Relaxed structures: AuRhGeS4

Biaxial strain was applied to AuRhGeS4 in the (100) plane. Positive strain is tensile. Indices refer to the conventional cell of the ordered crystal (Imma). The atoms and the rest of the lattice relaxed, so that the only stress is the imposed one.

AuRhGeS4 (Imma), relaxed in HSE06 (VASP):
{"group": "Imma", "cell": {"a": 7.151, "b": 7.213, "c": 9.964}, "sites": [["Au", "4e", 0, 0.25, 0.6161], ["Ge", "4c", 0.25, 0.25, 0.25], ["Rh", "4a", 0, 0, 0], ["S", "8h", 0, 0.0221, 0.2363], ["S", "8i", 0.2142, 0.25, 0.0129]]}

AuRhGeS4 (Imma), relaxed in PBEsol (GPAW):
{"group": "Imma", "cell": {"a": 7.14, "b": 7.221, "c": 9.954}, "sites": [["Au", "4e", 0, 0.25, 0.6172], ["Ge", "4c", 0.25, 0.25, 0.25], ["Rh", "4a", 0, 0, 0], ["S", "8h", 0, 0.0199, 0.2363], ["S", "8i", 0.2141, 0.25, 0.0108]]}

AuRhGeS4 (Imma), -0.75% biaxial strain in the (100) plane, relaxed in HSE06 (VASP):
{"group": "Imma", "cell": {"a": 7.159, "b": 7.198, "c": 9.889}, "sites": [["Au", "4e", 0, 0.25, 0.3624], ["Ge", "4a", 0, 0, 0], ["Rh", "4d", 0.25, 0.25, 0.75], ["S", "8h", 0, 0.0364, 0.7625], ["S", "8i", 0.2279, 0.25, 0.9876]]}

AuRhGeS4 (Imma), -0.75% biaxial strain in the (100) plane, relaxed in PBEsol (GPAW):
{"group": "Imma", "cell": {"a": 7.167, "b": 7.192, "c": 9.878}, "sites": [["Au", "4e", 0, 0.25, 0.3635], ["Ge", "4a", 0, 0, 0], ["Rh", "4d", 0.25, 0.25, 0.75], ["S", "8h", 0, 0.0366, 0.7602], ["S", "8i", 0.2299, 0.25, 0.9877]]}

AuRhGeS4 (Imma), -0.75% biaxial strain in the (100) plane, relaxed in r2SCAN (VASP):
{"group": "Imma", "cell": {"a": 7.177, "b": 7.234, "c": 9.921}, "sites": [["Au", "4e", 0, 0.25, 0.3601], ["Ge", "4a", 0, 0, 0], ["Rh", "4d", 0.25, 0.25, 0.75], ["S", "8h", 0, 0.0354, 0.7612], ["S", "8i", 0.2299, 0.25, 0.9883]]}

AuRhGeS4 (Imma), -1.5% biaxial strain in the (100) plane, relaxed in HSE06 (VASP):
{"group": "Imma", "cell": {"a": 7.105, "b": 7.245, "c": 9.814}, "sites": [["Au", "4e", 0, 0.25, 0.3588], ["Ge", "4a", 0, 0, 0], ["Rh", "4d", 0.25, 0.25, 0.75], ["S", "8h", 0, 0.037, 0.7619], ["S", "8i", 0.2279, 0.25, 0.9889]]}

AuRhGeS4 (Imma), -1.5% biaxial strain in the (100) plane, relaxed in PBEsol (GPAW):
{"group": "Imma", "cell": {"a": 7.113, "b": 7.245, "c": 9.804}, "sites": [["Au", "4e", 0, 0.25, 0.3597], ["Ge", "4a", 0, 0, 0], ["Rh", "4d", 0.25, 0.25, 0.75], ["S", "8h", 0, 0.0373, 0.7597], ["S", "8i", 0.2297, 0.25, 0.9892]]}

AuRhGeS4 (Imma), -1.5% biaxial strain in the (100) plane, relaxed in r2SCAN (VASP):
{"group": "Imma", "cell": {"a": 7.122, "b": 7.282, "c": 9.846}, "sites": [["Au", "4e", 0, 0.25, 0.3564], ["Ge", "4a", 0, 0, 0], ["Rh", "4d", 0.25, 0.25, 0.75], ["S", "8h", 0, 0.036, 0.7607], ["S", "8i", 0.2298, 0.25, 0.9896]]}

AuRhGeS4 (Imma), -2.25% biaxial strain in the (100) plane, relaxed in HSE06 (VASP):
{"group": "Imma", "cell": {"a": 7.051, "b": 7.293, "c": 9.74}, "sites": [["Au", "4e", 0, 0.25, 0.3554], ["Ge", "4a", 0, 0, 0], ["Rh", "4d", 0.25, 0.25, 0.75], ["S", "8h", 0, 0.0376, 0.7613], ["S", "8i", 0.2279, 0.25, 0.9902]]}

AuRhGeS4 (Imma), -2.25% biaxial strain in the (100) plane, relaxed in PBEsol (GPAW):
{"group": "Imma", "cell": {"a": 7.059, "b": 7.3, "c": 9.729}, "sites": [["Au", "4e", 0, 0.25, 0.356], ["Ge", "4a", 0, 0, 0], ["Rh", "4d", 0.25, 0.25, 0.75], ["S", "8h", 0, 0.0379, 0.759], ["S", "8i", 0.2294, 0.25, 0.9906]]}

AuRhGeS4 (Imma), -2.25% biaxial strain in the (100) plane, relaxed in r2SCAN (VASP):
{"group": "Imma", "cell": {"a": 7.068, "b": 7.331, "c": 9.771}, "sites": [["Au", "4e", 0, 0.25, 0.3528], ["Ge", "4a", 0, 0, 0], ["Rh", "4d", 0.25, 0.25, 0.75], ["S", "8h", 0, 0.0366, 0.7601], ["S", "8i", 0.2297, 0.25, 0.9909]]}

AuRhGeS4 (Imma), -2.25% biaxial strain in the (100) plane, other dimensions held, relaxed in HSE06 (VASP):
{"group": "Imma", "cell": {"a": 7.051, "b": 7.152, "c": 9.74}, "sites": [["Au", "4e", 0, 0.25, 0.3602], ["Ge", "4a", 0, 0, 0], ["Rh", "4d", 0.25, 0.25, 0.75], ["S", "8h", 0, 0.0359, 0.7619], ["S", "8i", 0.2284, 0.25, 0.9893]]}

AuRhGeS4 (Imma), -2.25% biaxial strain in the (100) plane, other dimensions held, relaxed in PBEsol (GPAW):
{"group": "Imma", "cell": {"a": 7.059, "b": 7.14, "c": 9.729}, "sites": [["Au", "4e", 0, 0.25, 0.361], ["Ge", "4a", 0, 0, 0], ["Rh", "4d", 0.25, 0.25, 0.75], ["S", "8h", 0, 0.0362, 0.7599], ["S", "8i", 0.2301, 0.25, 0.9895]]}

AuRhGeS4 (Imma), -2.25% biaxial strain in the (100) plane, other dimensions held, relaxed in r2SCAN (VASP):
{"group": "Imma", "cell": {"a": 7.068, "b": 7.185, "c": 9.771}, "sites": [["Au", "4e", 0, 0.25, 0.3582], ["Ge", "4a", 0, 0, 0], ["Rh", "4d", 0.25, 0.25, 0.75], ["S", "8h", 0, 0.035, 0.7608], ["S", "8i", 0.2301, 0.25, 0.9899]]}
